Relaxed surfaces of CsLa18O27 (C2/m)

Miller indices refer to the conventional cell with roughly a = 6.8 Å, b = 11.7 Å, c = 23.0 Å, beta = 95.6°. A slab's termination, or an adsorbate's site, needn't be the most stable one. Unless it was free, the lattice is the bulk crystal's, which may come from another functional.

A (001) slab (2 Cs, 36 La and 54 O atoms), relaxed in r2SCAN with the first 66 atoms held:
92
Lattice="6.7369 0 0 0 11.6687 0 0 0 39.8937" pbc="T T F"
O 0.05 0.086 13.735
O 3.268 1.945 13.734
O 0.05 3.803 13.734
O 3.418 5.921 13.735
O 6.637 7.779 13.734
O 3.419 9.637 13.734
La 4.492 -0.001 15.255
La 1.123 1.945 15.271
La 4.491 3.89 15.255
La 1.123 5.834 15.255
La 4.492 7.78 15.271
La 1.122 9.724 15.255
O 5.588 1.945 15.94
O 2.259 3.912 15.941
O 5.627 5.812 15.94
O 2.219 7.779 15.94
O 5.627 9.747 15.941
O 2.259 11.646 15.94
O 1.123 1.946 17.741
O 4.49 3.89 17.733
O 1.124 5.833 17.733
O 4.492 7.78 17.741
O 1.121 9.724 17.733
O 4.492 11.668 17.733
La 5.609 1.945 18.415
La 2.248 3.894 18.417
La 5.617 5.83 18.415
La 2.241 7.779 18.415
La 5.617 9.728 18.417
La 2.248 11.664 18.415
O 0 0 19.947
O 3.376 1.941 19.947
O 6.73 3.894 19.947
O 3.368 5.834 19.947
O 0.007 7.775 19.947
O 3.361 9.728 19.947
La 4.489 0.004 21.479
La 1.12 1.941 21.477
La 4.496 3.89 21.479
La 1.12 5.839 21.479
La 4.489 7.775 21.477
La 1.128 9.724 21.479
O 2.245 0.001 22.16
O 5.615 1.945 22.16
O 2.245 3.888 22.152
O 5.613 5.836 22.16
O 2.247 7.779 22.16
O 5.614 9.723 22.152
O 4.478 0.023 23.954
O 1.11 1.922 23.953
O 4.518 3.89 23.954
O 1.11 5.857 23.954
O 4.478 7.757 23.953
O 1.149 9.724 23.954
La 2.245 0.001 24.639
La 5.615 1.945 24.639
La 2.245 3.889 24.622
La 5.614 5.835 24.639
La 2.246 7.779 24.639
La 5.614 9.724 24.622
O 3.318 2.031 26.16
O 0.1 3.889 26.16
O 3.319 5.748 26.159
O 6.687 7.866 26.16
O 3.469 9.724 26.16
O 6.687 11.582 26.159
Cs 4.542 7.778 8.315
O 4.495 7.779 11.349
O 1.124 1.944 11.469
O 4.499 3.895 11.615
O 4.499 11.663 11.615
O 1.115 5.829 11.664
O 1.115 9.729 11.664
La 2.232 0.032 12.192
La 5.652 1.945 12.19
La 2.232 3.858 12.192
La 5.599 5.854 12.213
La 2.261 7.779 12.184
La 5.599 9.704 12.213
La 1.138 1.964 27.681
La 4.476 3.89 27.71
La 1.138 5.815 27.681
La 4.505 7.811 27.702
La 1.085 9.724 27.704
La 4.505 11.637 27.702
O 5.622 1.94 28.23
O 5.622 5.839 28.23
O 2.238 0.006 28.278
O 2.238 7.773 28.278
O 5.613 9.724 28.425
O 2.242 3.89 28.545
Cs 2.195 3.89 31.579

A (132) slab (4 Cs, 72 La and 108 O atoms), relaxed in r2SCAN with the first 91 atoms held:
184
Lattice="11.6687 0 0 -1.9672 24.7967 0 0 0 31.3519" pbc="T T F"
O 7.78 4.943 12.65
O -0.001 4.951 12.653
O 3.89 4.951 12.651
La 0.002 19.227 12.697
La 3.843 19.229 12.697
La 7.757 19.243 12.658
O 1.945 9.132 12.762
O 5.921 9.083 12.904
O 9.637 9.084 12.905
La -0.001 7.301 13.439
La 3.89 7.301 13.438
La 7.779 7.285 13.434
La 1.945 3.95 13.496
La 5.83 3.948 13.503
La 9.728 3.945 13.502
O 1.923 18.087 13.485
O 5.812 18.371 13.579
O 9.701 18.371 13.579
O -0.045 22.785 13.859
O 3.89 22.784 13.859
O 7.757 22.771 13.896
O 0 2.139 14.079
O 3.894 2.141 14.072
O 7.775 2.137 14.086
O 1.945 6.303 14.261
O 5.812 6.291 14.299
O 9.747 6.29 14.298
O 0 10.704 14.578
O 3.89 10.704 14.578
La 1.941 0.332 14.655
La 5.839 0.33 14.655
La 9.724 0.328 14.662
O 7.778 10.988 14.673
La 1.922 21.789 14.724
La 5.812 21.773 14.719
La 9.702 21.774 14.718
O 0.064 19.991 15.253
O 3.781 19.991 15.254
O 7.757 19.943 15.396
La 1.945 9.832 15.5
La 5.858 9.845 15.46
La 9.7 9.848 15.461
O 1.921 24.131 15.507
O 5.812 24.123 15.507
O 9.703 24.124 15.505
Cs 7.768 14.003 15.676
O 1.946 3.874 15.844
O 5.833 3.881 15.847
O 9.724 3.882 15.845
La 1.922 18.173 15.852
La 5.836 18.157 15.891
La 9.678 18.16 15.891
O 7.779 8.062 15.956
O 0.086 8.014 16.098
O 3.803 8.014 16.099
La 1.945 6.216 16.628
La 5.834 6.231 16.634
La 9.724 6.232 16.633
La -0.004 2.878 16.697
La 3.894 2.876 16.696
La 7.779 2.88 16.69
O 7.758 17.017 16.679
O -0.023 17.301 16.774
O 3.867 17.301 16.774
O 1.922 21.702 17.091
O 5.789 21.715 17.054
O 9.724 21.714 17.053
O 1.941 1.067 17.28
O 5.834 1.069 17.273
O 9.728 1.072 17.266
O -0.023 5.221 17.493
O 3.912 5.22 17.493
O 7.779 5.234 17.455
O 5.835 9.634 17.773
O 9.724 9.634 17.773
La 5.808 24.06 17.85
La 9.706 24.057 17.849
O 1.944 9.918 17.867
La -0.022 20.704 17.914
La 3.868 20.704 17.912
La 7.756 20.72 17.918
La 1.922 24.055 17.856
O 5.899 18.921 18.447
O 9.615 18.922 18.448
O 1.922 18.873 18.59
La 0.024 8.776 18.655
La 3.865 8.778 18.655
La 7.779 8.762 18.694
O -0.022 23.054 18.701
O 3.868 23.054 18.699
O 7.756 23.062 18.702
O -0.134 12.922 8.799
O 7.801 12.962 8.802
Cs 9.415 15.515 8.971
O 3.784 13.057 9.062
La 9.654 11.782 9.21
La 1.828 11.954 9.21
La 5.783 12.086 9.292
O 1.946 6.059 9.52
O 5.833 6.063 9.471
O 9.723 6.051 9.497
O 0.042 9.983 9.928
O 3.887 9.98 9.933
O 7.772 9.961 9.931
La 5.84 8.296 10.228
La 0.007 5.04 10.32
La 3.897 5.049 10.318
La 7.764 5.035 10.31
La 1.95 8.301 10.279
La 9.71 8.253 10.277
O 5.817 23.945 10.736
O 9.702 23.944 10.735
O 1.924 23.914 10.764
O 1.942 3.117 11.037
O 5.831 3.128 11.027
O 9.73 3.101 11.036
O -0.018 7.31 11.13
O 3.918 7.317 11.129
O 7.771 7.289 11.099
Cs 3.144 15.037 11.152
La -0.009 1.401 11.479
La 3.891 1.394 11.483
La 7.792 1.398 11.481
O 9.694 11.868 11.495
O 1.922 12.045 11.515
La -0.052 22.942 11.518
La 3.905 22.938 11.521
La 7.763 22.897 11.548
O 5.802 11.974 11.561
La 3.845 10.887 12.248
O 1.942 0.414 12.328
O 5.842 0.417 12.326
O 9.725 0.403 12.341
La -0.001 10.92 12.264
La 7.751 10.878 12.285
O 5.857 20.97 12.28
O 9.61 20.979 12.287
O 1.927 20.807 12.374
O 1.948 7.202 18.947
O -0.008 2.798 19.02
O 3.893 2.805 19.016
O 7.782 2.81 19.006
O 5.952 7.068 19.058
O 9.608 7.067 19.058
La -0.008 17.077 19.099
La 3.855 17.076 19.1
La 7.757 17.102 19.091
La -0.025 5.043 19.844
La 3.911 5.047 19.842
La 7.779 5.099 19.806
O 5.813 16.033 19.807
O 9.702 16.033 19.807
La 1.947 1.79 19.869
La 5.841 1.797 19.872
La 9.713 1.794 19.871
O 1.923 16.087 19.897
O -0.05 20.69 20.216
O 3.894 20.691 20.215
O 7.757 20.723 20.246
O 0.019 0.113 20.308
O 3.885 0.132 20.295
O 7.767 0.126 20.306
O 1.943 4.083 20.597
O 5.833 4.068 20.615
O 9.724 4.06 20.618
La 1.922 19.708 21.031
La -0.039 22.937 21.039
La 3.881 22.934 21.039
La 5.833 19.679 21.097
La 9.681 19.678 21.097
La 7.76 22.933 21.053
O -0.033 18.032 21.422
O 3.879 18.033 21.421
O 7.755 18.076 21.357
O 1.923 21.946 21.816
O 5.812 21.941 21.871
O 9.701 21.937 21.874
La 5.773 15.893 22.097
La 9.745 15.891 22.097
La 1.924 16.239 22.195
Cs 1.925 12.566 22.434
O 0.106 15.021 22.598
O 3.743 15.023 22.599
O 7.759 15.151 22.651

A (132) slab (4 Cs, 72 La and 108 O atoms), relaxed in r2SCAN with the first 73 atoms held:
184
Lattice="11.6687 0 0 -1.9672 24.7967 0 0 0 30.0859" pbc="T T F"
O 7.78 4.943 12.65
O -0.001 4.951 12.653
O 3.89 4.951 12.651
La 0.002 19.227 12.697
La 3.843 19.229 12.697
La 7.757 19.243 12.658
O 1.945 9.132 12.762
O 5.921 9.083 12.904
O 9.637 9.084 12.905
La -0.001 7.301 13.439
La 3.89 7.301 13.438
La 7.779 7.285 13.434
La 1.945 3.95 13.496
La 5.83 3.948 13.503
La 9.728 3.945 13.502
O 1.923 18.087 13.485
O 5.812 18.371 13.579
O 9.701 18.371 13.579
O -0.045 22.785 13.859
O 3.89 22.784 13.859
O 7.757 22.771 13.896
O 0 2.139 14.079
O 3.894 2.141 14.072
O 7.775 2.137 14.086
O 1.945 6.303 14.261
O 5.812 6.291 14.299
O 9.747 6.29 14.298
O 0 10.704 14.578
O 3.89 10.704 14.578
La 1.941 0.332 14.655
La 5.839 0.33 14.655
La 9.724 0.328 14.662
O 7.778 10.988 14.673
La 1.922 21.789 14.724
La 5.812 21.773 14.719
La 9.702 21.774 14.718
O 0.064 19.991 15.253
O 3.781 19.991 15.254
O 7.757 19.943 15.396
La 1.945 9.832 15.5
La 5.858 9.845 15.46
La 9.7 9.848 15.461
O 1.921 24.131 15.507
O 5.812 24.123 15.507
O 9.703 24.124 15.505
Cs 7.768 14.003 15.676
O 1.946 3.874 15.844
O 5.833 3.881 15.847
O 9.724 3.882 15.845
La 1.922 18.173 15.852
La 5.836 18.157 15.891
La 9.678 18.16 15.891
O 7.779 8.062 15.956
O 0.086 8.014 16.098
O 3.803 8.014 16.099
La 1.945 6.216 16.628
La 5.834 6.231 16.634
La 9.724 6.232 16.633
La -0.004 2.878 16.697
La 3.894 2.876 16.696
La 7.779 2.88 16.69
O 7.758 17.017 16.679
O -0.023 17.301 16.774
O 3.867 17.301 16.774
O 1.922 21.702 17.091
O 5.789 21.715 17.054
O 9.724 21.714 17.053
O 1.941 1.067 17.28
O 5.834 1.069 17.273
O 9.728 1.072 17.266
O -0.023 5.221 17.493
O 3.912 5.22 17.493
O 7.779 5.234 17.455
O -0.039 13.114 9.007
O 3.824 13.255 9.125
O 7.804 13.251 9.083
La 9.695 12.045 9.332
La 1.912 12.084 9.309
La 5.809 12.26 9.4
O 9.722 6.138 9.468
O 1.947 6.158 9.509
O 5.832 6.166 9.455
O -0.012 21.51 9.581
O 3.887 21.464 9.591
O 7.724 21.457 9.585
La 1.912 20.233 9.78
La 5.799 20.195 9.777
La 9.72 20.253 9.775
O 7.811 10.086 9.942
O -0.011 10.065 9.954
O 3.877 10.099 9.95
Cs 8.973 15.962 10.01
La 5.841 8.344 10.228
La 9.716 8.314 10.242
La 0.003 5.081 10.312
La 3.895 5.095 10.309
La 7.768 5.083 10.301
La 1.942 8.35 10.285
Cs 2.588 15.949 10.49
O 3.787 18.734 10.481
O 7.838 18.71 10.473
O -0.024 18.782 10.464
O 1.929 24.141 10.722
O 9.69 24.142 10.706
O 5.816 24.153 10.705
O 1.939 3.287 10.991
O 5.833 3.298 10.982
O 9.731 3.27 10.995
O -0.023 7.36 11.146
O 3.921 7.377 11.142
O 7.77 7.352 11.111
La 7.751 23.036 11.353
La -0.032 23.06 11.363
La 3.882 23.054 11.352
La -0.008 1.5 11.486
La 3.891 1.502 11.487
La 7.786 1.506 11.49
O 1.926 12.045 11.588
O 5.837 12.03 11.649
O 9.702 12.01 11.614
O 5.825 20.899 12.008
O 9.687 20.931 12.014
O 1.918 20.863 12.072
La 0.002 10.928 12.265
La 3.859 10.927 12.261
La 7.773 10.871 12.284
O 1.942 0.581 12.362
O 5.839 0.584 12.362
O 9.721 0.566 12.371
O 5.835 9.763 17.755
O 9.723 9.763 17.754
O 1.946 9.917 17.829
La 5.804 24.021 17.844
La 9.709 24.022 17.845
La -0.015 20.646 17.91
La 3.86 20.646 17.911
La 7.757 20.686 17.913
La 1.922 24.015 17.854
La 0.014 8.669 18.51
La 3.876 8.668 18.511
La 7.779 8.681 18.522
O 5.855 19.09 18.639
O 9.656 19.09 18.637
O 1.925 19.101 18.701
O 9.702 15.643 18.847
O -0.022 23.014 18.772
O 3.868 23.015 18.771
O 7.756 23.032 18.764
O 1.944 7.167 18.917
O 5.807 15.647 18.855
O -0.003 2.81 19.029
O 3.892 2.809 19.028
O 7.779 2.821 19.016
O 5.885 7.12 18.982
O 9.674 7.121 18.983
O 1.926 15.546 19.036
La -0.032 16.663 18.965
La 3.877 16.677 18.968
La 7.756 16.675 18.982
Cs 1.984 12.77 19.484
La 1.944 1.786 19.848
La 5.84 1.789 19.85
La 9.719 1.788 19.846
La -0.011 5.037 19.843
La 3.9 5.036 19.843
La 7.78 5.059 19.819
O 0.001 0.131 20.313
O 3.891 0.128 20.311
O 7.778 0.143 20.309
O -0.033 20.657 20.305
O 3.877 20.659 20.306
O 7.757 20.687 20.316
O 1.945 4.081 20.601
O 5.839 4.078 20.609
O 9.719 4.078 20.608
La 1.922 19.778 21.01
La 5.819 19.799 21.012
La 9.695 19.795 21.01
La -0.023 22.996 21.067
La 3.864 22.997 21.067
La 7.76 23.009 21.07
O 1.922 21.982 21.81
O 5.812 21.996 21.821
O 9.701 21.99 21.823

A (20-3) slab (4 Cs, 72 La and 108 O atoms), relaxed in r2SCAN with the first 93 atoms held:
184
Lattice="11.6687 0 0 -5.8344 24.7844 0 0 0 31.3857" pbc="T T F"
Cs 0 13.989 12.497
La -1.921 9.838 12.725
La 1.921 9.838 12.725
La 5.834 9.827 12.684
O -1.944 24.104 12.665
O 1.944 24.104 12.665
O 5.834 24.111 12.66
O 0 19.924 12.768
O -3.976 19.971 12.91
O 3.976 19.971 12.91
La -1.944 21.753 13.448
La 1.944 21.753 13.448
La 5.834 21.768 13.442
La 1.949 0.322 13.516
La 5.834 0.321 13.509
La 9.72 0.322 13.516
O 0 10.979 13.513
O 3.89 10.695 13.608
O 7.779 10.695 13.608
O 1.968 6.282 13.881
O 5.834 6.293 13.919
O 9.701 6.282 13.881
O 0 2.129 14.095
O 3.881 2.129 14.095
O 7.788 2.129 14.095
O -3.867 22.762 14.309
O 0 22.75 14.271
O 3.867 22.762 14.309
O -1.945 18.348 14.582
O 1.945 18.348 14.582
La 1.949 3.937 14.674
La 5.834 3.937 14.681
La 9.72 3.937 14.674
La 0 7.275 14.748
La 3.89 7.291 14.742
La 7.778 7.291 14.742
O 5.834 18.065 14.677
O -1.858 9.073 15.28
O 1.858 9.073 15.28
O 5.834 9.119 15.422
O 0 4.932 15.53
O 3.891 4.939 15.525
O 7.778 4.939 15.525
La -3.913 19.206 15.465
La 0 19.216 15.506
La 3.913 19.206 15.465
Cs 5.834 15.054 15.693
O 1.944 0.385 15.861
O 5.834 0.392 15.856
O 9.725 0.385 15.861
La 0 10.892 15.88
La 3.913 10.902 15.921
La 7.755 10.902 15.921
O 5.834 20.989 15.964
O -1.858 21.035 16.106
O 1.858 21.035 16.106
La -3.89 22.818 16.644
La 0 22.833 16.638
La 3.89 22.818 16.644
La 0 1.386 16.704
La 3.885 1.386 16.712
La 7.783 1.386 16.712
O 5.834 12.043 16.708
O -1.945 11.76 16.804
O 1.945 11.76 16.804
O 3.867 7.346 17.077
O 7.802 7.346 17.077
O 0 7.358 17.115
O 1.953 3.194 17.291
O 5.834 3.194 17.291
O 9.715 3.194 17.291
O -1.968 23.826 17.504
O 1.968 23.826 17.504
O 5.834 23.815 17.467
O -3.89 19.413 17.777
O 3.89 19.413 17.777
La 0 5.002 17.877
La 3.885 5.002 17.869
La 7.783 5.002 17.869
La 5.834 8.34 17.944
La -1.944 8.355 17.938
La 1.944 8.355 17.938
O 0 19.129 17.873
O 3.976 10.137 18.475
O 7.692 10.137 18.475
O 0 10.184 18.617
O 1.944 6.004 18.721
O 5.834 5.997 18.725
O 9.725 6.004 18.721
La -1.921 20.27 18.661
La 1.921 20.27 18.661
La 5.834 20.281 18.701
Cs 0 16.119 18.889
Cs 5.834 13.215 8.697
O -1.97 16.186 8.735
O 1.97 16.186 8.735
O 5.834 16.015 8.767
La -3.896 17.082 9.243
La 0 17.052 9.224
La 3.896 17.082 9.243
O -3.891 22.99 9.495
O 0 23.001 9.536
O 3.891 22.99 9.495
O 5.834 19.082 9.929
O -1.913 19.089 9.984
O 1.913 19.089 9.984
La 0 20.738 10.299
La -3.898 20.757 10.27
La 3.898 20.757 10.27
La -1.951 23.994 10.326
La 1.951 23.994 10.326
La 5.834 24.007 10.319
O 3.896 5.122 10.751
O 7.773 5.122 10.751
O 0 5.162 10.784
O 1.94 1.166 11.053
O 5.834 1.182 11.063
O 9.728 1.166 11.053
O -1.973 21.748 11.146
O 1.973 21.748 11.146
O 5.834 21.757 11.113
La 0 2.873 11.502
La 3.899 2.861 11.496
La 7.77 2.861 11.496
La 1.983 6.122 11.541
La 9.686 6.122 11.541
O -3.89 17.129 11.536
O 3.89 17.129 11.536
La 5.834 6.157 11.565
O 0 16.941 11.577
O 1.952 3.859 12.347
O 9.717 3.859 12.347
O 3.93 8.105 12.307
O 7.739 8.105 12.307
La -1.926 18.134 12.26
La 1.926 18.134 12.26
La 5.834 18.163 12.286
O 5.834 3.868 12.362
O 0 8.286 12.39
O 0 1.442 19.019
O 3.886 1.456 19.035
O 7.782 1.456 19.035
O 0 21.806 18.981
La -1.931 12.005 19.126
La 1.931 12.005 19.126
La 5.834 11.978 19.102
O -3.985 21.946 19.091
O 3.985 21.946 19.091
O 3.89 13.034 19.796
O 7.779 13.034 19.796
O 0 13.194 19.766
La 5.834 23.969 19.826
La 1.935 2.483 19.889
La 5.834 2.487 19.884
La 9.734 2.483 19.889
La -1.971 24.02 19.858
La 1.971 24.02 19.858
O 1.973 8.364 20.236
O 9.695 8.364 20.236
O 0 4.1 20.304
O 3.89 4.12 20.317
O 7.779 4.12 20.317
O 5.834 8.346 20.268
O 1.942 0.195 20.638
O 5.834 0.176 20.619
O 9.726 0.195 20.638
La 5.834 6.142 21.08
La 1.956 6.15 21.069
La 9.713 6.15 21.069
La 0 9.401 21.067
La 3.904 9.399 21.098
La 7.765 9.399 21.098
O -1.913 11.023 21.374
O 1.913 11.023 21.374
O 5.834 10.998 21.383
O 0 7.113 21.845
O 3.892 7.131 21.89
O 7.777 7.131 21.89
La 0 13.092 22.149
La 3.889 13.161 22.12
La 7.78 13.161 22.12
O -1.923 14.026 22.565
O 1.923 14.026 22.565
O 5.834 13.988 22.654

A (100) slab (4 Cs, 72 La and 108 O atoms), relaxed in r2SCAN with the first 70 atoms held:
184
Lattice="11.6687 0 0 0 23.6232 0 0 0 29.7915" pbc="T T F"
O 0 20.996 12.447
O 3.891 20.988 12.448
O 7.778 20.988 12.448
La 0 1.091 12.812
La 3.885 1.094 12.805
La 7.783 1.094 12.805
O 3.867 3.558 13.033
O 7.802 3.558 13.033
La 1.921 15.375 13.019
La 9.748 15.375 13.019
O 0 3.553 13.072
La 5.834 15.368 13.061
La 0 7.284 13.378
La 3.913 7.277 13.419
La 7.755 7.277 13.419
O 1.968 19.094 13.406
O 5.834 19.099 13.367
O 9.701 19.094 13.406
La 1.949 21.558 13.633
La 5.834 21.561 13.626
La 9.72 21.558 13.633
O 1.944 1.663 13.99
O 5.834 1.655 13.991
O 9.725 1.663 13.99
La 1.944 4.13 14.229
La 5.834 4.114 14.228
La 9.725 4.13 14.229
O 0 16.802 14.199
O 3.976 16.787 14.348
O 7.692 16.787 14.348
O 1.945 7.702 14.574
O 9.724 7.702 14.574
O 5.834 8 14.602
Cs 5.834 11.164 14.896
O 0 22.975 14.896
O 3.881 22.975 14.896
O 7.788 22.975 14.896
O 5.834 14.327 15.189
O 1.945 14.626 15.217
O 9.724 14.626 15.217
O 3.976 5.541 15.443
O 7.692 5.541 15.443
O 0 5.526 15.592
La 1.944 18.197 15.563
La 5.834 18.214 15.563
La 9.725 18.197 15.563
O 1.944 20.664 15.801
O 5.834 20.672 15.8
O 9.725 20.664 15.801
La 1.949 0.77 16.158
La 5.834 0.767 16.165
La 9.72 0.77 16.158
O 1.968 3.234 16.386
O 5.834 3.229 16.425
O 9.701 3.234 16.386
La 0 15.044 16.414
La 3.913 15.051 16.372
La 7.755 15.051 16.372
La 5.834 6.96 16.731
O 0 18.775 16.72
La 1.921 6.953 16.772
La 9.748 6.953 16.772
O 3.867 18.77 16.759
O 7.802 18.77 16.759
La 0 21.237 16.979
La 3.885 21.234 16.986
La 7.783 21.234 16.986
O 0 1.331 17.344
O 3.891 1.339 17.343
O 7.778 1.339 17.343
La 5.851 19.079 8.434
La 2.004 18.524 8.528
O 1.95 16.214 8.637
O 9.709 16.288 8.626
La 9.683 18.625 8.574
O 3.813 0.041 8.731
O 0.036 23.593 8.78
O 5.863 14.827 9.114
O 7.796 0.406 9.23
La 5.652 1.272 9.39
La 9.918 1.291 9.387
La 1.929 1.381 9.407
O 5.849 20.968 9.431
O 4.068 18.244 9.479
O 1.934 3.754 9.606
O 7.771 6.65 9.61
O 0.008 18.283 9.618
O 7.628 18.32 9.557
O 1.996 20.568 9.582
O 9.699 20.691 9.605
O 3.975 6.51 9.672
O 11.569 6.535 9.657
La 11.652 15.856 9.794
O 5.995 3.474 9.894
O 9.572 3.501 9.862
La 3.973 15.755 9.879
La 7.712 15.839 9.873
La 0.073 21.784 10.153
La 3.77 21.927 10.199
La 1.948 7.468 10.28
La 7.842 21.982 10.274
La 5.813 7.703 10.374
La 9.724 7.715 10.362
Cs 6.199 12.308 10.501
O 3.814 1.934 10.708
O 0.058 1.955 10.724
La 3.889 4.35 10.7
La 11.654 4.376 10.704
La 7.788 4.622 10.693
O 5.821 16.931 11.359
O 2.009 17.057 11.418
O 9.686 17.057 11.422
O 1.956 23.208 11.469
O 0.116 8.646 11.574
O 7.712 8.646 11.585
O 3.764 8.663 11.59
O 5.931 23.446 11.566
O 9.617 23.425 11.553
O 0.012 14.659 11.815
O 3.892 14.538 11.89
O 7.774 14.586 11.863
O 1.924 5.972 12.077
O 9.678 6.074 12.067
O 5.867 6.083 12.153
La 0.005 18.515 12.205
La 3.886 18.529 12.169
La 7.781 18.529 12.189
Cs 1.626 10.965 12.293
La 0.005 3.814 17.549
La 7.771 3.828 17.539
La 3.893 3.824 17.555
O 5.791 16.33 17.693
Cs 11.261 10.828 17.818
O 1.934 16.301 17.77
O 9.788 16.366 17.773
O 3.89 7.522 17.982
O 7.792 7.571 17.993
O 11.655 7.71 18.025
O 1.954 22.647 17.987
O 11.641 13.705 18.246
O 3.919 13.826 18.269
O 7.795 13.849 18.286
O 5.692 22.478 18.279
O 9.868 22.476 18.277
O 1.891 5.295 18.388
O 5.895 5.288 18.4
O 9.711 5.287 18.396
La 0.025 17.756 19.031
La 3.861 17.759 19.037
La 7.792 18.006 19.075
O 7.785 20.402 19.098
La 0.066 0.388 19.516
La 3.821 0.38 19.512
La 1.97 14.597 19.469
La 5.854 14.717 19.471
La 9.679 14.749 19.505
La 7.778 0.679 19.701
O 1.947 19.063 19.71
La 7.777 6.307 19.923
O 5.634 18.883 19.898
O 9.932 18.886 19.925
La 11.666 6.348 19.976
La 3.896 6.354 19.968
O 7.783 3.611 20.141
O 0.001 3.871 20.137
O 3.883 3.888 20.107
O 0.05 15.802 20.177
O 3.851 15.817 20.214
O 7.769 15.931 20.174
O 1.947 1.453 20.32
La 5.963 21.122 20.338
La 9.598 21.128 20.343
O 5.716 1.414 20.398
O 9.837 1.404 20.411
O 0.157 21.874 20.594
O 3.737 21.868 20.596
O 7.776 22.382 21.015
La 1.944 20.757 21.115
O 1.94 5.907 21.184
O 5.852 5.869 21.187
O 9.711 5.862 21.185
La 9.761 3.547 21.312
La 1.946 3.566 21.269
La 5.795 3.554 21.294

A (131) slab (4 Cs, 72 La and 108 O atoms), relaxed in r2SCAN with the first 122 atoms held:
184
Lattice="11.6687 0 0 3.8672 23.9413 0 0 0 34.2169" pbc="T T F"
La 1.945 9.081 12.528
La 5.858 9.089 12.487
La 9.7 9.092 12.487
La 5.808 23.495 12.958
La 9.706 23.493 12.958
La 13.591 23.492 12.965
O 7.779 7.388 13.216
O 3.803 7.36 13.364
O 11.755 7.359 13.364
La 3.868 20.178 13.468
La 7.756 20.194 13.472
La 11.646 20.178 13.47
O 1.946 3.222 13.664
O 5.833 3.23 13.666
O 9.724 3.23 13.664
O 3.868 22.612 13.934
O 7.756 22.62 13.936
O 11.646 22.612 13.936
La 1.945 5.648 14.129
La 5.834 5.664 14.132
La 9.724 5.664 14.131
O 5.899 18.483 14.236
O 9.615 18.483 14.237
O 13.591 18.454 14.384
La 3.894 2.347 14.642
La 11.664 2.349 14.642
La 7.779 2.351 14.635
O 5.835 9.189 14.807
O 9.724 9.189 14.807
O 1.944 9.483 14.862
O 3.912 4.777 15.118
O 7.779 4.785 15.079
O 11.646 4.778 15.118
La 3.843 16.753 15.113
La 7.757 16.761 15.073
La 11.671 16.75 15.113
O 9.728 0.635 15.447
O 1.941 0.632 15.461
O 5.834 0.634 15.454
Cs 13.602 12.604 15.454
La 7.779 8.448 15.836
La 3.865 8.458 15.796
La 11.693 8.455 15.795
O 3.89 20.431 15.79
O 7.757 20.423 15.829
O 11.624 20.432 15.791
O 13.592 15.726 16.046
O 5.812 16.02 16.102
O 9.701 16.02 16.102
La 3.871 22.859 16.266
La 7.757 22.858 16.274
La 11.642 22.862 16.267
O 1.945 6.754 16.525
O 5.921 6.725 16.672
O 9.637 6.726 16.673
La 5.812 19.544 16.778
La 9.702 19.544 16.777
La 13.591 19.561 16.78
O 3.89 2.597 16.972
O 7.78 2.588 16.973
O 11.668 2.596 16.974
O 5.812 21.978 17.245
O 9.703 21.979 17.243
O 13.59 21.987 17.244
La 3.89 5.031 17.439
La 7.779 5.014 17.437
La 11.668 5.031 17.44
O 3.781 17.85 17.545
O 11.733 17.849 17.544
O 7.757 17.82 17.692
La 1.945 1.717 17.943
La 5.83 1.716 17.951
La 9.728 1.713 17.95
O 3.89 8.555 18.115
O 11.669 8.555 18.115
O 7.778 8.849 18.171
O 5.812 4.144 18.427
O 9.747 4.143 18.426
O 1.945 4.152 18.388
La 5.836 16.117 18.421
La 9.678 16.12 18.421
La 13.591 16.127 18.381
O 0 0 18.763
O 3.894 0.001 18.755
O 7.775 -0.001 18.77
Cs 7.768 11.971 18.763
La 1.945 7.814 19.144
La 5.858 7.822 19.104
La 9.7 7.825 19.104
O 5.789 19.798 19.099
O 9.724 19.797 19.099
O 13.591 19.79 19.137
O 7.758 15.092 19.355
O 3.867 15.386 19.41
O 11.646 15.386 19.41
La 5.808 22.228 19.575
La 9.706 22.226 19.575
La 13.591 22.224 19.582
O 7.779 6.121 19.833
O 3.803 6.092 19.981
O 11.755 6.092 19.98
La 3.868 18.911 20.085
La 7.756 18.927 20.088
La 11.646 18.911 20.086
O 1.946 1.955 20.281
O 5.833 1.963 20.282
O 9.724 1.963 20.28
O 3.868 21.345 20.551
O 11.646 21.345 20.553
O 7.756 21.353 20.553
La 1.945 4.381 20.745
La 5.834 4.397 20.748
La 9.724 4.397 20.747
O 5.899 17.215 20.853
O 9.615 17.216 20.853
O 13.591 17.187 21.001
La 3.894 1.08 21.258
La 7.779 1.083 21.252
La 11.664 1.082 21.259
La 3.843 15.486 21.73
La 7.757 15.494 21.689
La 11.671 15.483 21.73
O 1.944 10.625 8.788
O 5.96 10.732 8.973
O 9.598 10.73 8.975
La 7.778 9.514 9.286
La 3.914 9.892 9.405
La 11.643 9.888 9.406
O 5.852 7.84 10.309
O 9.707 7.839 10.311
Cs 7.784 12.894 10.343
O 3.887 3.933 10.367
O 7.777 3.91 10.428
O 11.672 3.927 10.373
O 1.944 7.837 10.371
La 11.688 6.249 10.839
La 3.869 6.253 10.837
La 7.779 6.213 10.894
La 1.948 3.029 11.321
La 5.811 3.022 11.337
La 9.741 3.017 11.339
O 7.779 10.049 11.58
O 3.896 10.034 11.684
O 11.663 10.035 11.685
O 1.946 5.346 11.83
O 5.802 5.373 11.86
O 9.754 5.371 11.859
O 3.903 1.228 12.296
O 7.794 1.197 12.323
O 11.643 1.212 12.306
O 9.719 21.149 12.545
O 5.793 21.157 12.543
O 13.592 21.1 12.567
O 3.908 3.418 21.674
O 11.651 3.426 21.672
O 7.778 3.475 21.65
O 5.799 23.347 21.921
O 9.727 23.363 21.911
O 13.577 23.378 21.893
O 3.899 19.202 22.357
O 7.755 19.229 22.387
O 11.617 19.204 22.358
O 5.806 14.541 22.532
O 9.707 14.54 22.531
O 13.592 14.526 22.637
La 7.753 21.546 22.896
La 3.89 21.553 22.88
La 11.629 21.558 22.878
La 13.591 18.362 23.323
La 5.832 18.322 23.38
La 9.682 18.326 23.378
O 7.758 16.738 23.846
O 9.698 20.648 23.844
O 13.593 20.665 23.789
Cs 1.918 11.681 23.874
O 3.849 16.735 23.908
O 11.664 16.736 23.906
O 5.814 20.642 23.85
La 5.787 14.683 24.812
La 9.727 14.687 24.811
La 13.592 15.061 24.931
O 3.741 13.843 25.244
O 11.772 13.845 25.241
O 7.757 13.95 25.429
